Relaxed structures: F-43m ZnS(111)A on C2/c ZrMo2O8(20-1)

4 cells of ZnS(111)A on 1 of ZrMo2O8(20-1), with [01-1] along [1-12]; the film is strained by +3.4% and −0.4% in the plane and −0.9% along its normal. The learned potential PET-MAD placed the film on the substrate, for up to three pairs of terminations. DFT then relaxed up to 6 Å on each side of the interface, with the rest of the substrate held and the rest of the film rigid, and the same atoms of each slab alone.

The interface (14 Mo, 56 O, 32 S, 32 Zn and 7 Zr atoms), relaxed in r2SCAN+rVV10:
141
Lattice="7.6354 0 0 -3.5977 6.7347 0 0 0 57.6" pbc="T T F"
O 0.929 1.634 6.848
O 3.979 4.65 7.396
O 0.951 5.08 7.658
O 6.562 0.326 8.135
Mo 2.72 5.354 8.312
Mo 0.837 1.684 8.524
Zr -0.742 5.107 8.746
O 2.068 2.796 8.946
O -0.652 3.045 8.857
O -2.042 6.686 9.093
O 3.27 5.142 10.032
O 0.58 5.867 10.052
O -0.061 1.362 10.525
O 4.703 1.836 10.464
O -1.761 4.481 10.523
Mo 6.156 2.631 10.772
Zr -3.094 6.199 11.255
Mo 0.744 6.066 11.847
O 2.475 0.007 11.934
O 2.492 6.571 12.14
O -1.344 2.558 12.541
O 0.6 4.526 12.474
O 4.366 4.685 12.713
O 2.455 2.802 13.221
O 0.554 0.717 13.264
O 4.185 0.552 13.415
Mo 2.316 1.175 13.649
Zr 6.149 1.076 14.063
Mo 4.445 4.477 14.477
O 3.015 5.831 14.711
O 4.871 2.706 14.861
O -1.821 5.365 14.905
O 2.537 1.204 15.413
O -0.185 1.964 15.477
O 5.116 0.462 16.029
O 0.575 4.537 15.985
O 3.375 4.071 16.179
Mo 1.944 5.426 16.413
Zr 3.838 2.092 16.827
Mo 0.036 1.992 17.241
O 5.803 2.616 17.475
O 1.798 2.451 17.626
O -0.103 0.366 17.669
O 3.668 0.526 18.241
O 2.024 5.217 18.177
O -1.841 5.377 18.75
O 3.893 3.292 18.793
O -0.111 3.127 18.944
Mo -1.98 3.751 19.178
Zr 1.853 3.651 19.592
Mo 3.747 0.317 20.005
O 2.317 1.672 20.24
O 5.116 1.206 20.434
O 0.575 5.282 20.39
O -1.745 3.767 20.934
O 3.153 4.59 20.992
O 0.829 3.044 21.542
O -0.096 0.412 21.599
O -0.91 6.654 21.724
Mo 1.283 1.298 21.973
Zr -0.446 4.678 22.351
Mo 3.362 4.515 22.753
O 3.251 2.858 23.048
O 1.513 5.138 23.009
O -2.514 4.963 23.126
O 1.389 1.123 23.746
O -0.554 3.125 23.802
O 5.155 1.111 24.201
O -0.407 5.779 24.347
O 3.192 5.525 24.567
Mo 1.366 6.256 24.753
Zr -2.443 6.241 25.05
Mo -0.787 2.685 25.491
O -0.313 1.037 25.858
S 4.802 3.432 26.134
O 0.328 3.618 26.466
O 1.484 6.335 26.499
O -1.621 6.545 26.664
Zn 5.878 0.028 28.313
Zn 2.168 0.113 28.493
Zn 0.472 3.489 28.475
Zn 4.411 3.466 28.46
S 0.19 1.228 29.073
S 2.433 4.56 29.087
S 4.096 1.253 29.152
S -1.391 4.623 29.263
Zn 0.258 1.243 31.412
Zn 2.351 4.598 31.444
Zn 4.106 1.247 31.479
Zn -1.472 4.607 31.557
S 2.188 2.373 32.194
S 6.022 2.373 32.233
S 0.461 5.751 32.22
S 4.243 5.758 32.211
Zn 2.192 2.398 34.542
Zn 6.01 2.398 34.542
Zn 0.393 5.765 34.542
Zn 4.211 5.765 34.542
S 2.096 0.167 35.287
S 5.914 0.167 35.287
S 0.297 3.534 35.287
S 4.115 3.534 35.287
Zn 2.119 0.153 37.616
Zn 5.936 0.153 37.616
Zn 0.32 3.52 37.616
Zn 4.137 3.52 37.616
S 0.224 1.289 38.361
S 4.041 1.289 38.361
S -1.575 4.656 38.361
S 2.243 4.656 38.361
Zn 0.246 1.275 40.69
Zn 4.064 1.275 40.69
Zn -1.552 4.643 40.69
Zn 2.265 4.643 40.69
S 2.169 2.411 41.435
S 5.987 2.411 41.435
S 0.37 5.779 41.435
S 4.188 5.779 41.435
Zn 2.192 2.398 43.764
Zn 6.01 2.398 43.764
Zn 0.393 5.765 43.764
Zn 4.211 5.765 43.764
S 2.096 0.167 44.509
S 5.914 0.167 44.509
S 0.297 3.534 44.509
S 4.115 3.534 44.509
Zn 2.057 0.194 46.844
Zn 5.913 0.193 46.843
Zn 0.275 3.525 46.843
Zn 4.089 3.551 46.825
S 0.174 1.321 47.564
S 3.997 1.306 47.593
S -1.61 4.693 47.589
S 2.176 4.698 47.585
Zn 3.997 1.813 49.849
Zn -2.054 4.456 49.847
Zn 0.16 1.333 49.914
Zn 2.547 4.479 49.864
S 2.048 2.466 50.75
S 4.087 5.866 50.745
S 5.935 2.447 50.772

The strained slab of F-43m ZnS(111)A alone (32 S and 32 Zn atoms), relaxed in r2SCAN+rVV10:
64
Lattice="7.6354 0 0 -3.5977 6.7347 0 0 0 38.4" pbc="T T F"
S 6.079 2.383 7.194
Zn 6.048 0.438 8.619
Zn 0.146 3.325 8.623
Zn 4.43 3.369 8.622
S 2.338 4.622 9.085
Zn 2.25 0.097 9.491
S 0.357 1.232 9.687
S 4.126 1.251 9.689
S -1.482 4.633 9.691
Zn 2.32 4.63 11.527
Zn 0.323 1.249 12
Zn 4.115 1.256 12.003
Zn -1.493 4.638 12.004
S 2.226 2.466 12.615
S 0.483 5.732 12.618
S 4.184 5.733 12.615
S 6.047 2.396 12.665
Zn 2.197 2.415 14.957
Zn 6.014 2.415 14.957
Zn 0.398 5.782 14.957
Zn 4.215 5.782 14.957
S 2.101 0.184 15.702
S 5.918 0.184 15.702
S 0.302 3.551 15.702
S 4.12 3.551 15.702
Zn 2.123 0.17 18.031
Zn 5.941 0.17 18.031
Zn 0.324 3.537 18.031
Zn 4.142 3.537 18.031
S 0.228 1.306 18.776
S 4.046 1.306 18.776
S -1.57 4.673 18.776
S 2.247 4.673 18.776
Zn 0.251 1.292 21.105
Zn 4.069 1.292 21.105
Zn -1.548 4.66 21.105
Zn 2.27 4.66 21.105
S 2.174 2.429 21.849
S 5.992 2.429 21.849
S 0.375 5.796 21.849
S 4.193 5.796 21.849
Zn 2.197 2.415 24.178
Zn 6.014 2.415 24.178
Zn 0.398 5.782 24.178
Zn 4.215 5.782 24.178
S 2.101 0.184 24.923
S 5.918 0.184 24.923
S 0.302 3.551 24.923
S 4.12 3.551 24.923
Zn 4.094 3.568 27.239
Zn 2.062 0.211 27.259
Zn 5.918 0.21 27.257
Zn 0.28 3.542 27.257
S 0.179 1.338 27.978
S 4.002 1.323 28.008
S -1.606 4.71 28.003
S 2.181 4.715 28
Zn 0.165 1.35 30.328
Zn 4.002 1.83 30.263
Zn -2.05 4.473 30.261
Zn 2.552 4.496 30.278
S 2.053 2.483 31.164
S 5.94 2.464 31.186
S 4.092 5.883 31.16

The interface (14 Mo, 56 O, 32 S, 32 Zn and 7 Zr atoms), relaxed in r2SCAN+rVV10:
141
Lattice="7.6354 0 0 -3.5977 6.7347 0 0 0 57.6" pbc="T T F"
O 0.929 1.634 6.928
O 3.979 4.65 7.476
O 0.951 5.08 7.738
O 6.562 0.326 8.215
Mo 2.72 5.354 8.392
Mo 0.837 1.684 8.604
Zr -0.742 5.107 8.825
O -0.652 3.045 8.937
O 2.068 2.796 9.026
O -2.042 6.686 9.172
O 3.27 5.142 10.112
O 0.58 5.867 10.132
O 4.703 1.836 10.544
O -0.061 1.362 10.605
O -1.761 4.481 10.602
Mo 6.156 2.631 10.852
Zr -3.094 6.199 11.335
Mo 0.744 6.066 11.926
O 2.475 0.007 12.014
O 2.492 6.571 12.22
O -1.344 2.558 12.62
O 0.6 4.526 12.554
O 4.366 4.685 12.793
O 0.554 0.717 13.344
O 2.455 2.802 13.301
O 4.185 0.552 13.495
Mo 2.316 1.175 13.729
Zr 6.149 1.076 14.143
Mo 4.445 4.477 14.556
O 3.015 5.831 14.791
O 4.871 2.706 14.941
O -1.821 5.365 14.985
O 2.537 1.204 15.493
O -0.185 1.964 15.557
O 5.116 0.462 16.108
O 0.575 4.537 16.065
O 3.375 4.071 16.259
Mo 1.944 5.426 16.493
Zr 3.838 2.092 16.907
Mo 0.036 1.992 17.321
O 5.803 2.616 17.555
O -0.103 0.366 17.749
O 1.798 2.451 17.706
O 3.668 0.526 18.321
O 2.024 5.217 18.257
O -1.841 5.377 18.829
O 3.893 3.292 18.873
O -0.111 3.127 19.023
Mo -1.98 3.751 19.258
Zr 1.853 3.651 19.671
Mo 3.747 0.317 20.085
O 2.317 1.672 20.32
O 5.116 1.206 20.514
O 0.575 5.282 20.47
O -1.806 3.775 21.021
O 3.08 4.386 21.285
O 7.445 0.282 21.548
O 0.745 3.014 21.593
O -0.961 6.607 21.751
Mo 1.163 1.221 21.93
Zr -0.48 4.644 22.382
Mo 3.292 4.723 23.029
O 4.898 1.311 23.232
O 1.368 5.308 23.191
O -2.505 5.113 23.338
O 1.317 1.076 23.652
O 3.117 3.235 23.767
O -0.618 3.201 23.872
Mo 4.943 0.234 24.506
O 3.191 6.089 24.574
O -0.391 6.498 24.893
Zr -2.431 6.34 25.257
Mo -0.459 3.117 25.644
O 5.489 1.287 25.834
O 0.392 1.529 25.867
O 0.849 4.203 25.918
O -1.984 4.323 25.894
Zn 4.722 4.019 27.721
Zn 6.286 0.647 27.786
Zn 1.292 4.187 27.982
S -2.906 6.301 28.016
S 2.939 2.717 28.147
S -0.906 2.905 28.312
S 0.778 6.318 28.322
Zn 2.987 2.858 30.446
Zn -2.691 6.254 30.432
Zn 1.134 6.234 30.573
Zn -0.847 2.869 30.689
S 1.067 1.716 31.268
S 4.855 1.734 31.307
S -0.819 5.113 31.292
S 3.055 5.093 31.261
Zn 1.048 1.714 33.609
Zn 4.866 1.714 33.609
Zn -0.75 5.081 33.609
Zn 3.067 5.081 33.609
S 2.943 0.578 34.354
S 6.761 0.578 34.354
S 1.145 3.945 34.354
S 4.962 3.945 34.354
Zn 2.921 0.591 36.683
Zn 6.738 0.591 36.683
Zn 1.122 3.959 36.683
Zn 4.939 3.959 36.683
S -0.801 2.823 37.428
S 3.017 2.823 37.428
S -2.6 6.19 37.428
S 1.218 6.19 37.428
Zn -0.824 2.836 39.757
Zn 2.994 2.836 39.757
Zn -2.623 6.204 39.757
Zn 1.195 6.204 39.757
S 1.071 1.7 40.502
S 4.889 1.7 40.502
S -0.728 5.068 40.502
S 3.09 5.068 40.502
Zn 1.048 1.714 42.831
Zn 4.866 1.714 42.831
Zn -0.75 5.081 42.831
Zn 3.067 5.081 42.831
S 2.943 0.578 43.576
S 6.761 0.578 43.576
S 1.145 3.945 43.576
S 4.962 3.945 43.576
Zn 2.97 0.596 45.906
Zn 6.785 0.566 45.898
Zn 1.186 3.923 45.903
Zn 4.963 3.917 45.907
S -0.749 2.798 46.589
S -2.54 6.157 46.58
S 1.266 6.161 46.587
S 3.061 2.799 46.792
Zn -0.712 2.938 48.896
Zn -2.359 6.054 48.873
Zn 1.164 6.064 48.893
Zn 3.067 2.792 49.194
S 5.042 1.614 49.735
S 1.087 1.58 49.769
S -0.608 5.001 49.838
S 3.211 5.112 49.757
Zn 6.861 0.518 50.529

The strained slab of F-43m ZnS(111)A alone (32 S and 32 Zn atoms), relaxed in r2SCAN+rVV10:
64
Lattice="7.6354 0 0 -3.5977 6.7347 0 0 0 35.84" pbc="T T F"
Zn 6.634 0.514 6.695
Zn 1.14 4.087 6.695
Zn 4.736 4.081 6.696
S 2.937 2.759 6.779
S -0.887 2.875 6.823
S -2.581 6.29 6.781
S 0.998 6.322 6.796
Zn 2.967 2.835 9.103
Zn -2.636 6.226 9.105
Zn 1.159 6.226 9.116
Zn -0.85 2.853 9.205
S 1.054 1.709 9.901
S 4.863 1.714 9.904
S -0.751 5.085 9.903
S 3.068 5.079 9.893
Zn 1.075 1.696 12.225
Zn 4.893 1.696 12.225
Zn -0.724 5.063 12.225
Zn 3.094 5.063 12.225
S 2.97 0.56 12.97
S 6.788 0.56 12.97
S 1.171 3.927 12.97
S 4.989 3.927 12.97
Zn 2.947 0.573 15.299
Zn 6.765 0.573 15.299
Zn 1.148 3.941 15.299
Zn 4.966 3.941 15.299
S -0.774 2.805 16.044
S 3.043 2.805 16.044
S -2.573 6.172 16.044
S 1.244 6.172 16.044
Zn -0.797 2.818 18.373
Zn 3.02 2.818 18.373
Zn -2.596 6.186 18.373
Zn 1.222 6.186 18.373
S 1.098 1.682 19.118
S 4.916 1.682 19.118
S -0.701 5.05 19.118
S 3.117 5.05 19.118
Zn 1.075 1.696 21.447
Zn 4.893 1.696 21.447
Zn -0.724 5.063 21.447
Zn 3.094 5.063 21.447
S 2.97 0.56 22.192
S 6.788 0.56 22.192
S 1.171 3.927 22.192
S 4.989 3.927 22.192
Zn 6.812 0.548 24.513
Zn 2.997 0.578 24.521
Zn 1.213 3.905 24.519
Zn 4.989 3.899 24.523
S -0.722 2.78 25.205
S -2.513 6.139 25.195
S 1.293 6.143 25.203
S 3.087 2.781 25.408
Zn -0.686 2.92 27.512
Zn -2.332 6.036 27.489
Zn 1.191 6.047 27.509
Zn 3.094 2.774 27.81
S 1.113 1.562 28.385
S 5.069 1.596 28.351
S 3.237 5.094 28.373
S -0.581 4.983 28.454
Zn 6.887 0.5 29.145
